Relaxed structures from a DFT study of CH3CH2CH3 adsorbed on Ru/Si-terminated CsCl-type RuSi(110)

They can include metastable forms and reference structures, such as a clean host or a free molecule. Learned potentials proposed many of the starting structures, and made any amorphous part.

A slab (C3H8Ru32Si32), relaxed in rev-vdW-DF2 with the first 32 atoms held:
75
Lattice="10.1525 0 0 -3.3842 9.5719 0 0 0 25" pbc="T T F"
Ru 0.846 1.196 6
Si 3.384 1.196 6
Ru 5.922 1.196 6
Si 8.46 1.196 6
Si 0 3.59 6
Ru 2.538 3.59 6
Si 5.076 3.59 6
Ru 7.614 3.59 6
Ru -0.846 5.982 6
Si 1.692 5.982 6
Ru 4.23 5.982 6
Si 6.768 5.982 6
Si -1.692 8.375 6
Ru 0.846 8.375 6
Si 3.384 8.375 6
Ru 5.922 8.375 6
Si 0 0 8.072
Ru 2.538 0 8.072
Si 5.076 0 8.072
Ru 7.614 0 8.072
Ru -0.846 2.393 8.072
Si 1.692 2.393 8.072
Ru 4.23 2.393 8.072
Si 6.768 2.393 8.072
Si -1.692 4.786 8.072
Ru 0.846 4.786 8.072
Si 3.384 4.786 8.072
Ru 5.922 4.786 8.072
Ru -2.538 7.179 8.072
Si 0 7.179 8.072
Ru 2.538 7.179 8.072
Si 5.076 7.179 8.072
Ru 0.844 1.196 10.091
Ru 5.924 1.195 10.088
Ru 2.535 3.591 10.088
Ru 7.617 3.59 10.091
Ru -0.859 5.992 10.1
Ru 4.23 5.985 10.091
Ru 0.847 8.373 10.091
Ru 5.935 8.366 10.1
Si 3.386 1.198 10.178
Si 8.459 1.197 10.184
Si 0.001 3.589 10.184
Si 5.075 3.588 10.178
Si 1.694 5.982 10.184
Si 6.767 5.981 10.189
Si -1.691 8.378 10.188
Si 3.384 8.376 10.184
Ru 2.547 0.011 12.124
Ru -0.845 2.393 12.129
Ru 4.231 2.394 12.122
Ru 0.841 4.79 12.125
Ru 5.916 4.777 12.124
Ru 2.54 7.18 12.129
Ru 4.234 9.569 12.125
Si 0.002 0.013 12.248
Ru -2.538 7.18 12.158
Si 0.015 7.189 12.246
Si 5.083 0.006 12.281
Si 1.696 2.402 12.28
Si 6.766 2.385 12.281
Si 3.377 4.781 12.279
Si 8.455 4.772 12.251
Si 5.067 7.171 12.257
H -2.472 7.197 14.333
H -1.21 9.144 15.3
H -0.23 6.715 15.407
C -2.33 7.285 15.452
H -2.966 9.376 15.481
H -1.346 5.338 15.567
C -2.115 8.752 15.795
C -1.177 6.384 15.866
H 6.87 6.919 15.869
H -1.983 8.88 16.881
H -1.042 6.407 16.958

A slab (C3H8Ru32Si32), relaxed in rev-vdW-DF2 with the first 32 atoms held:
75
Lattice="10.1525 0 0 -3.3842 9.5719 0 0 0 25" pbc="T T F"
Ru 0.846 1.196 6
Si 3.384 1.196 6
Ru 5.922 1.196 6
Si 8.46 1.196 6
Si 0 3.59 6
Ru 2.538 3.59 6
Si 5.076 3.59 6
Ru 7.614 3.59 6
Ru -0.846 5.982 6
Si 1.692 5.982 6
Ru 4.23 5.982 6
Si 6.768 5.982 6
Si -1.692 8.375 6
Ru 0.846 8.375 6
Si 3.384 8.375 6
Ru 5.922 8.375 6
Si 0 0 8.072
Ru 2.538 0 8.072
Si 5.076 0 8.072
Ru 7.614 0 8.072
Ru -0.846 2.393 8.072
Si 1.692 2.393 8.072
Ru 4.23 2.393 8.072
Si 6.768 2.393 8.072
Si -1.692 4.786 8.072
Ru 0.846 4.786 8.072
Si 3.384 4.786 8.072
Ru 5.922 4.786 8.072
Ru -2.538 7.179 8.072
Si 0 7.179 8.072
Ru 2.538 7.179 8.072
Si 5.076 7.179 8.072
Ru 0.846 1.194 10.091
Ru 5.936 1.187 10.1
Ru 2.541 3.587 10.088
Ru 7.612 3.59 10.091
Ru -0.848 5.984 10.088
Ru 4.233 5.983 10.091
Ru 0.845 8.378 10.091
Ru 5.909 8.385 10.1
Si 3.384 1.197 10.184
Si 8.462 1.199 10.188
Si 0.001 3.591 10.178
Si 5.075 3.59 10.184
Si 1.691 5.981 10.178
Si 6.769 5.983 10.184
Si -1.691 8.375 10.184
Si 3.383 8.373 10.189
Ru 2.538 0.001 12.129
Ru -0.839 2.405 12.124
Ru 4.236 2.39 12.125
Ru 0.847 4.787 12.121
Ru 5.922 4.788 12.129
Ru 2.531 7.17 12.124
Ru 7.611 7.182 12.125
Si 0.012 0.007 12.249
Ru 7.616 0 12.159
Si 6.773 2.41 12.246
Si 1.68 9.561 12.25
Si 1.7 2.399 12.28
Si -1.688 4.796 12.28
Si 3.382 4.778 12.279
Si -0.007 7.174 12.281
Si 5.072 7.167 12.256
H 7.608 0.071 14.326
H 8.81 2.038 15.323
C 7.623 0.218 15.448
H 6.185 1.851 15.42
H 9.781 0.556 15.491
H 5.443 0.24 15.564
C 8.847 1.047 15.807
H 4.326 8.766 15.848
C 6.306 0.851 15.868
H 8.901 1.208 16.895
H 6.267 0.97 16.962

A slab (C3H8Ru32Si32), relaxed in rev-vdW-DF2 with the first 32 atoms held:
75
Lattice="10.1525 0 0 -3.3842 9.5719 0 0 0 25" pbc="T T F"
Ru 0.846 1.196 6
Si 3.384 1.196 6
Ru 5.922 1.196 6
Si 8.46 1.196 6
Si 0 3.59 6
Ru 2.538 3.59 6
Si 5.076 3.59 6
Ru 7.614 3.59 6
Ru -0.846 5.982 6
Si 1.692 5.982 6
Ru 4.23 5.982 6
Si 6.768 5.982 6
Si -1.692 8.375 6
Ru 0.846 8.375 6
Si 3.384 8.375 6
Ru 5.922 8.375 6
Si 0 0 8.072
Ru 2.538 0 8.072
Si 5.076 0 8.072
Ru 7.614 0 8.072
Ru -0.846 2.393 8.072
Si 1.692 2.393 8.072
Ru 4.23 2.393 8.072
Si 6.768 2.393 8.072
Si -1.692 4.786 8.072
Ru 0.846 4.786 8.072
Si 3.384 4.786 8.072
Ru 5.922 4.786 8.072
Ru -2.538 7.179 8.072
Si 0 7.179 8.072
Ru 2.538 7.179 8.072
Si 5.076 7.179 8.072
Ru 0.849 1.196 10.091
Ru 5.92 1.198 10.088
Ru 2.524 3.599 10.1
Ru 7.613 3.592 10.091
Ru -0.832 5.972 10.101
Ru 4.231 5.98 10.091
Ru 0.843 8.375 10.091
Ru 5.924 8.374 10.088
Si 3.385 1.196 10.184
Si 8.459 1.195 10.178
Si -0.002 3.587 10.188
Si 5.077 3.589 10.184
Si 1.694 5.986 10.188
Si 6.768 5.983 10.184
Si -1.693 8.375 10.184
Si 3.385 8.377 10.178
Ru 2.538 0 12.129
Ru 7.614 0 12.122
Ru 4.226 2.396 12.126
Ru 9.299 2.382 12.123
Ru 5.922 4.786 12.129
Ru -2.534 7.176 12.125
Ru 2.546 7.19 12.124
Si 1.689 2.379 12.247
Ru 0.846 4.786 12.159
Si 3.396 4.794 12.249
Si 5.079 0.008 12.281
Si 6.761 2.388 12.28
Si 8.447 4.777 12.252
Si 0.004 7.194 12.253
Si 5.083 7.185 12.281
Si 6.765 9.563 12.281
H 0.873 4.761 14.28
H -0.267 2.884 15.449
C 0.87 4.746 15.413
H 2.304 6.388 15.502
H 1.497 2.669 15.55
H 3.038 4.767 15.572
H 0.007 5.377 15.683
C 0.659 3.311 15.867
C 2.172 5.367 15.894
H 0.593 3.256 16.965
H 2.192 5.42 16.994

A slab (C3H8Ru32Si32), relaxed in rev-vdW-DF2 with the first 32 atoms held:
75
Lattice="10.1525 0 0 -3.3842 9.5719 0 0 0 25" pbc="T T F"
Ru 0.846 1.196 6
Si 3.384 1.196 6
Ru 5.922 1.196 6
Si 8.46 1.196 6
Si 0 3.59 6
Ru 2.538 3.59 6
Si 5.076 3.59 6
Ru 7.614 3.59 6
Ru -0.846 5.982 6
Si 1.692 5.982 6
Ru 4.23 5.982 6
Si 6.768 5.982 6
Si -1.692 8.375 6
Ru 0.846 8.375 6
Si 3.384 8.375 6
Ru 5.922 8.375 6
Si 0 0 8.072
Ru 2.538 0 8.072
Si 5.076 0 8.072
Ru 7.614 0 8.072
Ru -0.846 2.393 8.072
Si 1.692 2.393 8.072
Ru 4.23 2.393 8.072
Si 6.768 2.393 8.072
Si -1.692 4.786 8.072
Ru 0.846 4.786 8.072
Si 3.384 4.786 8.072
Ru 5.922 4.786 8.072
Ru -2.538 7.179 8.072
Si 0 7.179 8.072
Ru 2.538 7.179 8.072
Si 5.076 7.179 8.072
Ru 0.848 1.195 10.088
Ru 5.92 1.197 10.091
Ru 2.541 3.59 10.091
Ru 7.612 3.592 10.088
Ru -0.846 5.985 10.091
Ru 4.217 5.992 10.1
Ru 0.86 8.366 10.1
Ru 5.923 8.373 10.091
Si 3.384 1.196 10.184
Si 8.461 1.198 10.178
Si -0.001 3.588 10.178
Si 5.077 3.589 10.184
Si 1.69 5.98 10.188
Si 6.769 5.982 10.184
Si -1.693 8.376 10.184
Si 3.385 8.378 10.189
Ru 7.621 0.01 12.124
Ru 4.23 2.392 12.129
Ru 9.305 2.392 12.121
Ru 0.839 4.774 12.124
Ru 5.917 4.79 12.125
Ru -2.538 7.178 12.129
Ru -0.843 9.569 12.125
Si 3.38 4.77 12.247
Si -0.012 7.172 12.249
Ru 2.536 7.179 12.159
Si 5.088 7.189 12.249
Si 0.007 0.005 12.282
Si 5.08 0.013 12.255
Si 1.688 2.383 12.279
Si 6.771 2.401 12.28
Si 8.453 4.78 12.28
H 2.536 7.132 14.317
H 1.528 5.077 15.359
C 2.527 7.008 15.442
H 4.12 5.525 15.452
H 0.414 6.459 15.474
H 4.697 7.204 15.57
C 1.387 6.072 15.813
H 2.338 8.027 15.818
C 3.897 6.515 15.881
H 1.336 5.936 16.904
H 3.94 6.42 16.978

A slab (C3H8Ru32Si32), relaxed in rev-vdW-DF2 with the first 32 atoms held:
75
Lattice="10.1525 0 0 -3.3842 9.5719 0 0 0 25" pbc="T T F"
Ru 0.846 1.196 6
Si 3.384 1.196 6
Ru 5.922 1.196 6
Si 8.46 1.196 6
Si 0 3.59 6
Ru 2.538 3.59 6
Si 5.076 3.59 6
Ru 7.614 3.59 6
Ru -0.846 5.982 6
Si 1.692 5.982 6
Ru 4.23 5.982 6
Si 6.768 5.982 6
Si -1.692 8.375 6
Ru 0.846 8.375 6
Si 3.384 8.375 6
Ru 5.922 8.375 6
Si 0 0 8.072
Ru 2.538 0 8.072
Si 5.076 0 8.072
Ru 7.614 0 8.072
Ru -0.846 2.393 8.072
Si 1.692 2.393 8.072
Ru 4.23 2.393 8.072
Si 6.768 2.393 8.072
Si -1.692 4.786 8.072
Ru 0.846 4.786 8.072
Si 3.384 4.786 8.072
Ru 5.922 4.786 8.072
Ru -2.538 7.179 8.072
Si 0 7.179 8.072
Ru 2.538 7.179 8.072
Si 5.076 7.179 8.072
Ru 0.833 1.206 10.1
Ru 5.921 1.199 10.091
Ru 2.539 3.586 10.091
Ru 7.628 3.579 10.1
Ru -0.848 5.982 10.091
Ru 4.232 5.981 10.088
Ru 0.843 8.377 10.088
Ru 5.925 8.375 10.091
Si 3.385 1.196 10.184
Si 8.458 1.194 10.188
Si 0.002 3.592 10.188
Si 5.076 3.59 10.184
Si 1.693 5.984 10.178
Si 6.767 5.983 10.184
Si -1.691 8.375 10.184
Si 3.383 8.374 10.178
Ru 2.533 0.004 12.125
Ru 4.232 2.393 12.129
Ru 0.855 4.796 12.124
Ru 5.926 4.784 12.125
Ru -2.538 7.178 12.129
Ru 2.538 7.18 12.122
Ru 4.223 9.562 12.123
Ru -0.846 2.394 12.158
Si 1.706 2.402 12.247
Si -1.69 4.799 12.25
Si 6.763 9.557 12.249
Si 6.758 2.385 12.255
Si 3.392 4.793 12.28
Si 0.003 7.188 12.28
Si 5.074 7.171 12.282
Si 1.685 9.567 12.28
H -0.8 2.398 14.317
H 1.244 1.432 15.447
C -0.683 2.444 15.442
H 0.81 4.025 15.359
H -0.863 4.621 15.482
H 10.004 0.331 15.563
H 8.446 2.285 15.82
C -0.175 3.829 15.816
C 0.236 1.313 15.877
H -0.06 3.918 16.907
H 0.342 1.3 16.973
